Relaxed point defects in MnFe2Ge3 (Cmmm)

Each is one defect in a periodic cell, named by the atoms that it adds and removes. Nearby atoms may have rearranged, and its site needn't be the most stable one. Unless it was free, the lattice is the bulk crystal's, which may come from another functional.

Te in place of one Ge atom (Fe16Ge23Mn8Te, net moment 0.7 μB), relaxed in r2SCAN:
48
Lattice="4.9491 0 -8.2024 4.9491 0 8.2024 -4.9491 -8.7037 0" pbc="T T T"
Ge 2.48 -2.924 -6.15
Ge -0.087 -7.181 -6.148
Ge 2.48 -5.7 -6.149
Ge 4.862 -1.517 -6.148
Ge -2.469 -8.701 -4.097
Mn -0.007 -8.701 -4.141
Fe -1.238 -6.52 -4.084
Fe 1.238 -6.52 -4.129
Ge 0.005 -4.349 -4.057
Mn 2.48 -4.343 -4.063
Ge 4.954 -4.349 -4.057
Fe 1.248 -2.178 -4.084
Fe 3.711 -2.178 -4.084
Ge 0.015 -7.291 -2.06
Ge 2.48 -5.864 -2.072
Ge 4.964 -1.407 -2.06
Ge 2.48 -2.842 -2.041
Ge 0.005 -4.349 -0.058
Ge 4.954 -4.349 -0.058
Mn 0.058 -8.701 0.021
Ge 2.48 -8.701 -0.011
Mn 4.901 -8.701 0.021
Fe -1.205 -6.482 0.007
Fe 1.248 -6.519 -0.017
Fe 3.712 -6.519 -0.017
Fe 6.165 -6.482 0.007
Mn 2.48 -4.359 -0.039
Fe 1.216 -2.216 0.007
Fe 3.744 -2.216 0.007
Fe 6.197 -2.179 -0.017
Te -2.469 -8.701 0.685
Ge 0.097 -7.181 2.055
Ge 2.48 -5.774 2.052
Ge 2.48 -2.998 2.054
Ge 5.046 -1.517 2.055
Ge -2.469 -8.701 3.698
Mn 0.018 -8.701 4.062
Fe -1.227 -6.52 4.074
Fe 1.248 -6.52 4.118
Mn 2.48 -4.355 4.14
Fe 1.238 -2.178 4.074
Fe 3.722 -2.178 4.074
Ge -0.004 -7.291 6.142
Ge 2.48 -2.834 6.13
Ge 4.945 -1.407 6.142
Ge 2.48 -5.856 6.162
Mn 2.48 -4.339 8.163
Fe 3.712 -2.179 8.185
